Relaxed structures from a DFT study of the I2 stacking fault on (0001) in a random wurtzite Ga0.5In0.5N alloy

They can include metastable forms and reference structures, such as a clean host or a free molecule. Learned potentials proposed many of the starting structures, and made any amorphous part.

The alloy (36 Ga, 36 In and 72 N atoms), relaxed in r2SCAN:
144
Lattice="10.089 -5.8249 0 0 11.6497 0 -1.6815 -0.9708 16.3553" pbc="T T T"
Ga 5.118 -2.949 0.295
Ga 8.339 2.817 0.329
In 5.105 2.946 0.323
Ga 3.412 5.825 0.286
Ga 6.657 5.8 0.283
In 1.715 8.623 0.336
In 8.309 -2.847 0.41
In 3.429 -0.005 0.358
Ga 6.746 0.018 0.352
In 1.69 3.022 0.397
Ga -0.035 5.847 0.382
In 10.03 5.779 0.377
N 6.731 5.786 2.224
N 5.211 -2.85 2.259
N 8.362 2.743 2.283
N 3.409 5.632 2.266
N 6.66 0.048 2.383
N -0.133 5.732 2.374
N 0.153 0.069 2.524
N 3.369 0.195 2.521
N 4.92 2.87 2.458
N 1.736 8.677 2.468
N 8.386 -2.732 2.569
N 1.658 2.968 2.56
In 3.459 -1.881 3.043
Ga 8.353 0.927 2.994
In 8.39 -4.822 3.059
Ga 6.702 -1.845 3.051
Ga 5.037 1.047 3.081
Ga 1.714 1.076 3.135
Ga 3.357 3.836 3.103
In 6.702 3.837 3.117
Ga -0.005 3.896 3.11
In 1.694 6.641 3.065
In 5.055 6.793 3.087
In -0.041 9.646 3.105
N 6.566 -1.955 5.021
N 8.394 1.115 4.96
N 5.059 1.191 5.026
N 1.673 1.118 5.097
N 0.1 3.823 5.069
N 3.416 3.891 5.093
N 8.211 -4.978 5.168
N 3.504 -1.973 5.158
N 1.852 6.663 5.208
N 6.683 3.89 5.278
N 5.06 6.758 5.296
N -0.141 9.612 5.262
In 8.349 -2.934 5.726
Ga 1.756 2.975 5.731
Ga 5.044 -2.935 5.81
In -0.038 0.035 5.842
In 3.417 0.071 5.791
In 6.696 0.071 5.776
Ga 8.305 2.895 5.829
Ga 5.028 2.963 5.817
Ga 3.43 5.723 5.811
In -0.038 5.844 5.78
In 1.739 8.709 5.809
Ga 6.698 5.752 5.895
N 1.824 2.988 7.698
N 4.96 -2.834 7.769
N 8.24 2.819 7.801
N 5.034 2.886 7.828
N 3.381 5.622 7.758
N 8.363 -3.038 7.86
N 3.534 -0.007 7.932
N 6.696 0.148 7.928
N 6.851 5.686 7.872
N -0.2 5.911 7.923
N 1.813 8.854 7.946
N -0.072 0.104 8.001
In 5.059 6.77 8.415
Ga 8.362 -4.852 8.54
Ga 3.424 -1.865 8.521
In 0.022 3.841 8.509
Ga 3.415 3.813 8.473
Ga 6.674 3.798 8.496
In 1.708 6.768 8.471
In -0.09 9.669 8.507
In 6.714 -1.892 8.581
In 1.779 1.028 8.582
Ga 5.072 1.021 8.564
Ga 8.304 1.019 8.568
N 8.358 -4.668 10.506
N 3.398 -1.767 10.483
N 8.273 1.023 10.543
N 3.376 3.709 10.469
N 6.639 3.717 10.503
N 5.014 6.823 10.527
N 5.057 0.958 10.55
N 1.688 6.764 10.579
N -0.176 9.619 10.648
N 6.887 -1.817 10.729
N 1.861 1.045 10.749
N 0.078 3.74 10.651
In -0.009 0.052 11.158
Ga 6.693 0.079 11.224
Ga 4.984 2.813 11.197
Ga 8.289 2.868 11.202
In 6.717 5.775 11.204
In 5.071 -2.861 11.299
Ga 8.482 -2.852 11.271
Ga 3.464 0.02 11.253
Ga 1.744 2.928 11.288
In 3.378 5.716 11.281
In -0.056 5.809 11.272
In 1.721 8.765 11.257
N 8.339 2.913 13.146
N 8.575 -2.749 13.241
N 3.504 -0.157 13.247
N 6.598 0.106 13.169
N 4.821 2.797 13.205
N -0.001 0.019 13.272
N 1.704 3.101 13.263
N 6.57 5.882 13.35
N 4.982 -3.024 13.438
N 0.161 5.847 13.426
N 3.396 5.785 13.425
N 1.873 8.631 13.423
Ga 5.007 0.929 13.913
In 1.77 1.015 13.852
In 0.032 9.655 13.898
In 8.377 -4.78 13.963
Ga 3.438 -2 14.031
In 6.728 -1.883 13.962
In 8.387 0.95 13.98
In 6.582 3.823 13.953
Ga 3.338 3.905 13.96
Ga 0.082 3.977 13.985
Ga 1.802 6.755 14.038
Ga 4.98 6.763 14.029
N 5.116 0.871 15.92
N 3.349 3.978 15.93
N 3.531 -2.02 16.015
N 1.686 1.006 15.976
N -0.005 4.086 15.991
N 1.852 6.728 16.025
N 4.97 6.696 15.998
N 0.002 9.659 16.029
N 8.365 -4.814 16.088
N 6.732 -1.788 16.117
N 8.274 0.905 16.126
N 6.553 3.741 16.116

The alloy (36 Ga, 36 In and 72 N atoms), relaxed in r2SCAN:
144
Lattice="10.089 -5.8249 0 0 11.6497 0 0 1.9416 16.3621" pbc="T T T"
Ga 5.078 -2.888 0.309
Ga 8.338 -2.943 0.327
In 3.385 -0.095 0.31
Ga 6.804 -0.035 0.288
In 1.665 2.878 0.336
In 5.153 2.905 0.331
In 3.37 5.901 0.327
In 6.733 5.869 0.333
In 10.071 0.029 0.384
Ga 8.425 2.894 0.395
Ga 10.028 5.737 0.375
Ga 1.638 8.76 0.4
N 8.401 -2.962 2.261
N 6.887 0.067 2.254
N 10.051 5.659 2.322
N 5.079 8.56 2.283
N 3.413 -0.048 2.447
N 8.338 2.935 2.412
N 1.54 8.644 2.388
N 10.088 0.161 2.546
N 1.844 2.994 2.487
N 5.058 3.109 2.493
N 6.575 5.777 2.462
N 3.335 5.872 2.506
In 5.138 1.036 3.035
Ga 8.394 1.045 3.047
Ga 10.031 3.836 3.01
In 6.73 -1.938 3.097
In 10.075 -1.924 3.054
In 1.645 0.925 3.104
Ga 3.403 3.991 3.112
Ga 6.716 3.953 3.084
In 8.368 6.734 3.125
Ga 1.684 6.803 3.1
Ga 5.02 6.755 3.096
In 3.362 9.572 3.065
N 8.255 0.945 5.019
N 10.075 4.024 4.972
N 6.74 4.102 5.027
N 3.359 4.032 5.077
N 1.789 6.731 5.061
N 5.09 6.804 5.089
N 9.896 -2.069 5.163
N 5.188 0.942 5.153
N 3.531 9.582 5.206
N 6.739 -1.979 5.303
N 1.544 0.879 5.259
N 8.36 6.798 5.284
In 10.04 -0.028 5.726
Ga 3.44 5.884 5.733
In 3.422 -0.025 5.811
Ga 6.727 -0.023 5.811
In 1.65 2.951 5.836
In 5.097 2.985 5.791
In 8.376 2.976 5.772
Ga 9.988 5.807 5.828
Ga 6.704 5.875 5.819
Ga 5.106 8.637 5.809
In 1.647 8.752 5.782
Ga 8.381 -2.987 5.892
N 3.507 5.895 7.701
N 6.639 0.078 7.772
N 9.924 5.732 7.799
N 6.714 5.799 7.83
N 5.055 8.535 7.756
N 8.532 -3.05 7.868
N 10.046 -0.129 7.859
N 3.493 0.117 7.946
N 5.216 2.909 7.93
N 8.378 3.06 7.924
N 1.485 8.823 7.925
N 1.611 3.019 7.988
In 6.736 -1.973 8.412
Ga 10.046 -1.946 8.537
In 1.591 0.94 8.502
Ga 5.1 1.052 8.519
Ga 5.097 6.729 8.477
Ga 8.357 6.712 8.492
In 1.704 6.753 8.509
In 3.389 9.685 8.481
In 8.399 1.023 8.575
In 3.457 3.933 8.587
Ga 6.757 3.933 8.565
Ga 9.986 3.932 8.564
N 6.683 -1.922 10.525
N 10.041 -1.772 10.501
N 5.066 1.157 10.478
N 9.956 3.939 10.54
N 5.063 6.632 10.476
N 8.323 6.635 10.496
N 1.5 0.897 10.637
N 6.748 3.872 10.556
N 1.757 6.649 10.65
N 3.363 9.691 10.592
N 8.572 1.095 10.725
N 3.538 3.946 10.753
In 8.39 -2.96 11.207
In 1.666 2.962 11.199
Ga 8.386 2.989 11.234
Ga 6.678 5.731 11.195
Ga 9.976 5.788 11.191
In 3.385 0.049 11.264
In 6.742 0.057 11.261
Ga 5.153 2.939 11.257
Ga 3.431 5.831 11.268
Ga 0.07 5.864 11.258
In 5.045 8.642 11.312
In 1.621 8.721 11.272
N 10.027 5.839 13.124
N 8.314 3.003 13.193
N 6.532 5.719 13.202
N 0.161 5.929 13.22
N 3.4 5.993 13.225
N 5.212 2.776 13.255
N 1.678 2.928 13.325
N 8.219 -2.847 13.354
N 3.52 -0.054 13.426
N 6.633 -0.088 13.384
N 1.832 8.741 13.431
N 5.038 8.733 13.476
In 8.409 0.982 13.932
In 3.472 3.924 13.861
Ga 6.729 3.853 13.925
Ga 1.766 6.84 13.922
Ga 5.022 6.813 13.929
Ga 6.642 -1.921 14.023
In 10.031 -1.903 14.017
In 1.674 0.918 13.98
Ga 5.116 0.931 14.021
In 8.288 6.744 13.963
In 0.001 9.721 13.996
Ga 3.424 9.732 14.057
N 6.91 3.787 15.942
N 1.674 6.799 15.878
N 5.054 6.799 15.86
N 6.697 -1.821 15.986
N 5.209 0.923 16.01
N 3.415 3.85 15.996
N 3.35 9.916 16.044
N 8.361 0.869 16.089
N 10.087 4.018 16.142
N 8.463 6.681 16.116
N 1.537 12.547 16.137
N 9.928 -2.066 16.17

The alloy (36 Ga, 36 In and 72 N atoms), relaxed in r2SCAN:
144
Lattice="10.089 -5.8249 0 0 11.6497 0 1.6815 -0.9708 16.3632" pbc="T T T"
In 3.321 -0.038 0.342
In 6.784 0.021 0.314
In 8.414 2.928 0.346
Ga 6.748 5.849 0.329
Ga 10.028 5.784 0.345
Ga 3.318 5.854 0.302
In 5.051 8.676 0.269
Ga 8.466 -2.965 0.364
In 1.637 2.989 0.382
In 5.075 3.008 0.362
Ga 0.054 5.8 0.398
Ga 1.649 8.637 0.352
N 8.56 -2.867 2.315
N 6.749 5.644 2.298
N 3.219 5.736 2.314
N 10.098 5.766 2.278
N 1.668 8.563 2.301
N 10.044 0.02 2.416
N 5.086 8.704 2.408
N 3.526 0.078 2.492
N 6.728 0.203 2.48
N 8.259 2.856 2.473
N 5.027 2.967 2.529
N 1.673 3.095 2.547
In 6.808 -1.872 3.034
Ga 1.639 6.745 2.999
In 5.029 6.672 3.04
Ga 10.071 -1.866 3.066
In 1.673 1.007 3.051
Ga 8.401 1.03 3.079
Ga 5.081 1.082 3.119
Ga 6.708 3.842 3.112
In 10.067 3.806 3.116
Ga 3.366 3.905 3.082
In 8.414 6.776 3.116
In 3.329 9.666 3.108
N 9.939 -1.964 5.034
N 8.423 1.182 5.025
N 3.472 3.828 5.048
N 1.678 6.935 4.965
N 5.042 1.119 5.082
N 6.778 3.891 5.097
N 6.865 -1.969 5.153
N 1.492 0.848 5.163
N 5.213 6.673 5.187
N 10.048 3.881 5.279
N 8.424 6.754 5.316
N 3.229 9.615 5.261
In 1.638 2.889 5.726
Ga 5.121 2.975 5.727
In 5.105 -2.94 5.817
Ga 8.407 -2.934 5.81
In 3.332 0.038 5.836
In 6.779 0.071 5.8
In 10.065 0.066 5.773
Ga 8.39 2.959 5.817
Ga 6.786 5.725 5.806
In 3.335 5.841 5.785
Ga 1.585 8.717 5.827
Ga 10.068 5.748 5.893
N 5.187 2.986 7.693
N 8.32 -2.832 7.77
N 8.394 2.887 7.83
N 6.736 5.624 7.751
N 1.516 8.642 7.797
N 6.894 -0.005 7.94
N 10.057 0.146 7.926
N 1.64 2.785 7.859
N 10.215 5.687 7.872
N 3.166 5.908 7.929
N 5.173 -2.797 7.952
N 3.294 0.103 7.987
In 8.415 6.768 8.408
Ga 6.784 -1.866 8.526
Ga 1.646 0.969 8.536
In 3.388 3.835 8.512
Ga 6.774 3.819 8.474
Ga 10.039 3.797 8.491
In 5.074 6.768 8.482
In 3.269 9.674 8.506
In 10.079 -1.894 8.58
In 5.134 1.029 8.585
Ga 8.438 1.023 8.568
Ga 1.575 6.843 8.564
N 8.364 -4.824 10.521
N 6.752 -1.768 10.487
N 1.651 1.147 10.498
N 6.736 3.726 10.473
N 10.005 3.721 10.496
N 1.54 6.848 10.539
N 8.424 0.966 10.557
N 5.053 6.762 10.588
N 3.173 9.626 10.643
N 10.256 -1.825 10.732
N 5.211 1.049 10.748
N 3.447 3.726 10.651
In 3.355 0.043 11.201
Ga 6.816 0.03 11.233
Ga 10.059 0.071 11.234
Ga 8.348 2.835 11.188
In 3.299 5.797 11.243
In 10.082 5.787 11.172
Ga 1.56 8.69 11.205
In 5.059 -2.881 11.254
In 8.432 -2.86 11.297
Ga 5.117 2.927 11.299
Ga 1.763 2.953 11.27
In 6.74 5.729 11.322
N 1.604 8.722 13.15
N 6.854 -0.132 13.206
N 9.966 0.084 13.191
N 8.19 2.85 13.193
N 1.866 3.025 13.236
N 9.938 -5.732 13.303
N 3.375 -0.011 13.325
N 5.091 3.097 13.282
N 8.331 -3.004 13.441
N 3.506 5.805 13.379
N 5.184 8.631 13.414
N 6.752 5.828 13.488
Ga 8.358 0.969 13.85
In 5.143 1.014 13.891
In 9.958 3.873 13.927
Ga 6.76 -1.976 13.96
In 10.12 -1.926 13.967
In 1.652 1.01 14.004
Ga 3.449 3.949 13.971
Ga 6.706 3.938 14.005
In 1.683 6.754 13.984
Ga 5.088 6.755 14.031
In 3.356 9.626 13.983
Ga 8.381 6.788 14.051
N 8.408 1.007 15.799
N 6.742 -1.94 15.898
N 8.56 -4.909 16.039
N 5.036 1.004 16.03
N 3.374 4.015 15.968
N 6.723 4.075 16
N 4.922 6.736 16.006
N 11.701 -4.955 16.145
N 10.271 -2.039 16.136
N 10.055 3.99 16.072
N 1.746 6.681 16.136
N 3.192 9.561 16.147

The alloy (36 Ga, 36 In and 72 N atoms), relaxed in r2SCAN:
144
Lattice="10.089 -5.8249 0 0 11.6497 0 0 -1.9416 16.3644" pbc="T T T"
Ga 5.06 6.809 0.243
Ga 8.338 -4.801 0.349
Ga 6.781 -1.941 0.31
In 5.148 0.931 0.35
Ga 8.431 0.964 0.336
In 3.376 3.925 0.325
In 6.737 3.882 0.34
Ga 1.657 6.793 0.284
In 3.372 9.656 0.319
In 10.073 -1.88 0.435
In 1.653 0.943 0.357
Ga 10.032 3.853 0.353
N 5.025 6.803 2.197
N 8.352 -4.668 2.312
N 6.884 -1.824 2.303
N 8.407 0.836 2.312
N 10.002 3.87 2.281
N 1.561 6.687 2.259
N 3.353 -1.768 2.483
N 5.086 0.946 2.517
N 1.798 1.036 2.512
N 3.371 3.693 2.483
N 6.551 3.791 2.478
N 0.053 3.869 2.614
In 10.051 -5.786 3.011
In 5.133 -2.854 2.983
Ga 8.411 -2.846 3.046
Ga 6.765 0.024 3.02
Ga 10.058 -0.013 3.024
In 3.354 5.762 3.027
Ga 3.4 0.082 3.118
Ga 5.009 2.822 3.149
In 8.348 2.825 3.133
Ga 1.723 2.879 3.138
In 6.708 5.839 3.133
In 1.634 8.706 3.055
N 8.267 -2.949 5.019
N 6.754 0.202 4.98
N -0.001 5.996 4.979
N 9.894 -5.954 5.135
N 5.193 -2.953 5.113
N 3.364 0.135 5.086
N 1.794 2.833 5.099
N 5.084 2.892 5.129
N 3.539 5.728 5.178
N 1.551 8.649 5.222
N 8.359 2.904 5.293
N 6.738 5.784 5.33
In 10.042 -3.924 5.744
Ga 6.727 -3.907 5.806
In 1.645 -0.936 5.831
In 5.112 -0.91 5.777
In 8.394 -0.908 5.758
Ga 9.998 1.939 5.834
Ga 3.44 1.979 5.768
Ga 6.708 1.971 5.824
Ga 5.098 4.746 5.804
In 1.661 4.873 5.766
In 3.424 7.762 5.817
Ga 8.382 4.774 5.887
N 3.506 1.999 7.724
N 6.635 -3.801 7.766
N 6.716 1.907 7.832
N 9.932 1.855 7.802
N 5.047 4.645 7.753
N 10.044 -4.017 7.87
N 5.219 -0.981 7.921
N 8.379 -0.823 7.912
N 8.535 4.715 7.866
N 1.487 4.937 7.912
N 3.492 7.887 7.949
N 1.609 -0.87 7.986
In 6.734 5.793 8.394
Ga 10.047 -5.833 8.544
Ga 5.103 -2.834 8.525
Ga 5.097 2.84 8.481
Ga 8.359 2.827 8.49
In 1.704 2.868 8.51
In 3.388 5.801 8.478
In 1.593 8.705 8.52
In 8.395 -2.861 8.57
In 3.459 0.038 8.592
Ga 6.758 0.046 8.563
Ga 9.989 0.049 8.551
N 10.045 -5.651 10.506
N 5.067 -2.735 10.486
N 9.953 0.058 10.525
N 5.064 2.745 10.48
N 8.323 2.754 10.495
N 6.686 5.85 10.507
N 6.743 -0.008 10.552
N 3.366 5.798 10.586
N 8.569 -2.788 10.717
N 1.761 2.762 10.65
N 1.502 8.657 10.657
N 3.538 0.065 10.759
In 1.667 -0.92 11.2
Ga 8.384 -0.892 11.218
Ga 6.68 1.853 11.201
Ga 9.966 1.899 11.197
In 8.389 4.812 11.196
In 6.75 -3.834 11.273
Ga 5.151 -0.948 11.255
Ga 0.07 1.991 11.26
Ga 3.433 1.951 11.285
In 1.614 4.834 11.254
In 5.057 4.756 11.3
In 3.39 7.797 11.275
N 10.005 1.944 13.134
N 5.205 -1.118 13.247
N 8.303 -0.866 13.163
N 6.54 1.856 13.214
N 0.156 2.082 13.223
N 1.674 -0.953 13.325
N 3.403 2.117 13.259
N 8.229 4.948 13.335
N 6.645 -3.983 13.404
N 1.814 4.851 13.398
N 3.516 7.659 13.445
N 5.067 4.84 13.456
In 8.399 -2.863 13.939
In 3.472 0.032 13.863
Ga 6.724 -0.021 13.899
Ga 1.758 2.976 13.945
In 1.672 8.674 13.939
In 10.034 -5.749 13.991
Ga 5.108 -2.975 14.008
In 10.076 -0.005 13.999
Ga 5.035 2.944 13.956
In 8.298 2.911 13.976
Ga 3.425 5.763 14.039
Ga 6.657 5.834 14.054
N 6.896 -0.042 15.881
N 1.656 3.03 15.919
N 5.083 3.036 15.909
N 5.175 -3.015 15.969
N 3.406 -0.024 15.991
N 3.35 5.672 16.016
N 6.713 5.854 16.046
N 9.941 -5.832 16.12
N 8.322 -2.828 16.084
N 8.5 3.013 16.133
N 1.54 8.614 16.075
N 10.07 -0.002 16.155

The alloy (36 Ga, 36 In and 72 N atoms), relaxed in r2SCAN:
144
Lattice="10.089 -5.8249 0 0 11.6497 0 1.6815 0.9708 16.3587" pbc="T T T"
Ga 6.731 -1.97 0.275
In 10.032 -1.837 0.35
In 1.598 0.925 0.286
In 5.128 0.964 0.309
Ga 8.458 1.022 0.345
In 3.392 3.967 0.313
Ga 5.078 6.752 0.298
In 3.37 9.607 0.297
Ga 10.075 3.826 0.404
In 6.777 3.887 0.372
Ga 1.702 6.799 0.362
Ga 8.319 6.79 0.375
N 6.708 -1.938 2.222
N 8.547 1.112 2.328
N 5.061 6.589 2.294
N 8.232 6.719 2.346
N 1.615 0.965 2.408
N 10.087 3.74 2.362
N 1.731 6.777 2.404
N 3.256 9.596 2.441
N 10.069 -1.735 2.478
N 5.045 1.146 2.474
N 6.749 3.858 2.527
N 3.491 3.959 2.467
In 6.816 0.049 2.997
Ga 10.11 0.114 3.046
Ga 8.429 2.947 3.047
Ga 3.403 5.819 3.031
In 5.064 8.613 3.021
Ga 1.639 8.694 3.027
In 8.397 -2.919 3.133
In 3.343 -0.025 3.128
In 1.692 2.964 3.078
Ga 5.075 2.996 3.116
In 9.998 5.749 3.12
Ga 6.691 5.754 3.072
N 9.963 0.003 5.025
N 8.411 3.122 4.998
N 3.474 5.771 5.01
N 1.659 8.882 4.988
N 6.876 -0.039 5.124
N 5.028 3.05 5.081
N 6.761 5.823 5.072
N 1.506 2.8 5.191
N 5.228 8.62 5.174
N 8.427 -2.954 5.331
N 3.242 -0.089 5.286
N 10.028 5.822 5.287
In 1.647 4.843 5.74
Ga 5.113 4.909 5.722
In 5.118 -0.998 5.825
Ga 8.424 -0.985 5.798
In 6.774 2.005 5.784
In 10.051 2.022 5.787
Ga 8.374 4.895 5.814
Ga 6.788 7.658 5.801
In 3.339 7.788 5.755
Ga 1.581 10.668 5.827
Ga 10.071 -3.959 5.895
In 3.331 1.977 5.875
N 5.182 4.922 7.692
N 6.734 7.557 7.748
N 8.323 -0.884 7.762
N 8.39 4.823 7.825
N 1.518 10.591 7.799
N 10.219 -4.021 7.874
N 6.893 1.935 7.928
N 10.053 2.092 7.934
N 1.643 4.73 7.87
N 3.167 7.848 7.904
N 5.18 -0.856 7.957
N 3.295 2.046 8.024
In 8.416 -2.939 8.39
In 3.274 -0.039 8.516
Ga 6.787 0.078 8.529
Ga 10.036 5.74 8.486
In 3.39 5.784 8.516
Ga 6.774 5.753 8.472
In 5.07 8.707 8.472
In 10.079 0.052 8.58
Ga 1.638 2.913 8.551
In 5.142 2.968 8.598
Ga 8.432 2.963 8.568
Ga 1.581 8.787 8.551
N 8.365 -2.887 10.504
N 6.751 0.177 10.492
N 1.631 3.091 10.516
N 6.74 5.652 10.472
N 10.003 5.661 10.489
N 1.547 8.791 10.521
N 8.421 2.903 10.556
N 5.047 8.704 10.578
N 3.184 -0.083 10.656
N 10.247 0.124 10.729
N 3.44 5.671 10.656
N 5.216 2.979 10.766
In 10.064 -3.933 11.191
In 3.344 1.99 11.198
Ga 10.066 2.024 11.22
Ga 8.361 4.765 11.196
Ga 1.558 10.631 11.19
In 5.071 -0.949 11.267
In 8.429 -0.927 11.283
Ga 6.83 1.965 11.259
Ga 1.748 4.906 11.274
Ga 5.113 4.866 11.291
In 3.296 7.747 11.252
In 6.738 7.664 11.29
N 1.601 10.666 13.123
N 9.992 2.058 13.166
N 8.229 4.768 13.203
N 1.829 5.002 13.246
N 9.9 -3.809 13.33
N 6.882 1.8 13.253
N 3.341 1.956 13.332
N 5.085 5.034 13.264
N 5.198 -1.097 13.44
N 8.32 -1.082 13.418
N 6.751 7.738 13.442
N 3.504 7.763 13.39
In 3.353 -0.08 13.92
In 10.058 0.067 13.943
Ga 8.409 2.901 13.895
In 5.139 2.951 13.861
Ga 6.734 5.848 13.95
Ga 6.775 -0.064 13.999
In 1.599 2.984 13.984
In 9.994 5.805 13.98
Ga 3.443 5.902 13.951
In 1.688 8.727 14.009
Ga 5.12 8.651 14.043
Ga 8.331 -2.928 14.058
N 8.585 2.891 15.878
N 6.81 5.925 15.897
N 3.342 5.971 15.927
N 6.821 -0.086 15.956
N 5.045 2.918 15.995
N 5.071 8.533 16.023
N 8.381 -2.925 16.051
N 11.56 -2.91 16.122
N 9.939 0.134 16.095
N 10.232 5.887 16.13
N 3.232 11.497 16.055
N 1.717 8.725 16.163

The alloy (36 Ga, 36 In and 72 N atoms), relaxed in r2SCAN:
144
Lattice="10.089 -5.8249 0 0 11.6497 0 -1.6815 0.9708 16.3623" pbc="T T T"
Ga 6.72 -1.933 0.306
In 5.174 0.958 0.307
In 6.772 3.871 0.326
Ga 1.694 6.763 0.317
Ga 5.031 6.789 0.299
Ga 8.326 6.798 0.307
In 3.382 9.627 0.266
In 1.609 0.967 0.36
Ga 8.441 0.977 0.398
Ga 10.037 3.836 0.387
In -0.012 3.958 0.363
In 3.376 3.958 0.356
N 8.316 6.791 2.246
N 6.689 -1.764 2.274
N 1.703 6.604 2.308
N 4.893 6.714 2.285
N -0.145 9.604 2.338
N 3.348 -1.921 2.392
N 8.446 0.953 2.429
N 5.215 1.105 2.461
N 1.653 1.159 2.52
N 6.72 3.731 2.461
N 3.396 3.878 2.522
N 0.131 3.965 2.505
In 8.392 -2.872 2.995
Ga 6.761 0.055 3.039
Ga 8.369 2.858 3.047
Ga 0.047 5.824 3.048
In 1.652 8.634 3.032
In 3.432 0.087 3.06
Ga 1.719 3.011 3.134
Ga 5.058 2.955 3.096
Ga 3.345 5.774 3.061
In 6.65 5.771 3.108
In 5.068 8.722 3.123
In -0.069 11.626 3.076
N 6.617 -0.05 5.016
N 8.402 3.045 5
N 5.046 3.123 5.039
N 0.121 5.772 5.022
N 8.227 -3.044 5.12
N 1.677 3.059 5.095
N 3.413 5.835 5.064
N 3.511 -0.026 5.178
N 1.848 8.623 5.184
N -0.137 11.555 5.24
N 6.675 5.825 5.275
N 5.076 8.69 5.323
In 8.395 -1.014 5.731
Ga 1.764 4.917 5.724
In 1.74 -0.992 5.822
Ga 5.06 -0.996 5.804
In -0.034 1.971 5.837
In 3.41 2.013 5.821
In 6.694 1.991 5.766
Ga 8.306 4.836 5.824
Ga 5.021 4.902 5.82
Ga 3.425 7.668 5.792
In -0.021 7.777 5.785
Ga 6.716 7.689 5.887
N 1.826 4.927 7.692
N 3.372 7.562 7.743
N 4.961 -0.889 7.768
N 5.033 4.829 7.83
N 8.245 4.765 7.796
N 8.376 -1.104 7.861
N 6.693 2.086 7.919
N 6.862 7.629 7.866
N -0.193 7.845 7.927
N 1.81 -0.854 7.956
N 3.53 1.936 7.954
N -0.069 2.044 7.991
In 5.058 8.706 8.39
Ga 8.371 -2.918 8.546
Ga 3.422 0.075 8.532
Ga 8.303 2.96 8.549
Ga 6.679 5.741 8.49
In 0.03 5.779 8.518
Ga 3.415 5.759 8.473
In 1.712 8.711 8.48
In -0.092 11.615 8.516
In 6.722 0.047 8.568
In 1.772 2.969 8.591
Ga 5.076 2.963 8.569
N 5.002 -2.888 10.503
N 8.364 -2.738 10.511
N 3.386 0.174 10.496
N 8.27 2.969 10.52
N 3.379 5.655 10.473
N 6.643 5.664 10.497
N 5.063 2.904 10.557
N 1.686 8.707 10.588
N 6.888 0.122 10.716
N 0.08 5.67 10.657
N -0.182 11.57 10.654
N 1.853 2.98 10.757
In -0.011 1.99 11.202
Ga 6.706 2.018 11.218
Ga 4.995 4.765 11.197
Ga 8.289 4.805 11.197
In -0.072 7.749 11.249
In 6.703 7.724 11.192
In 1.702 -0.943 11.275
In 5.072 -0.925 11.277
Ga 8.474 -0.919 11.266
Ga 3.466 1.968 11.253
Ga 1.754 4.862 11.29
In 3.377 7.665 11.297
N 8.336 4.836 13.134
N 8.552 -0.824 13.232
N 3.518 1.805 13.246
N 6.632 2.044 13.163
N 4.855 4.765 13.209
N -0.007 1.957 13.331
N 1.726 5.028 13.262
N 6.531 7.854 13.334
N 4.961 -1.076 13.411
N 0.127 7.762 13.388
N 1.823 10.566 13.448
N 3.383 7.743 13.45
Ga 5.053 2.891 13.887
In 1.783 2.95 13.886
In 6.624 5.807 13.948
Ga 0.081 5.891 13.932
In 8.339 -2.841 13.967
Ga 3.416 -0.056 13.985
In 6.702 0.057 13.963
In 8.4 2.895 14.029
Ga 3.358 5.853 13.967
Ga 1.742 8.659 14.029
In -0.019 11.585 13.957
Ga 4.959 8.738 14.067
N 3.47 -0.075 15.932
N 5.252 2.87 15.862
N -0.011 5.944 15.892
N 3.421 5.939 15.926
N 1.708 2.908 16.026
N 1.675 8.554 15.998
N 8.221 -2.917 16.091
N 6.607 0.101 16.123
N 6.847 5.892 16.089
N 4.999 8.753 16.071
N -0.147 11.533 16.106
N 8.418 2.886 16.197
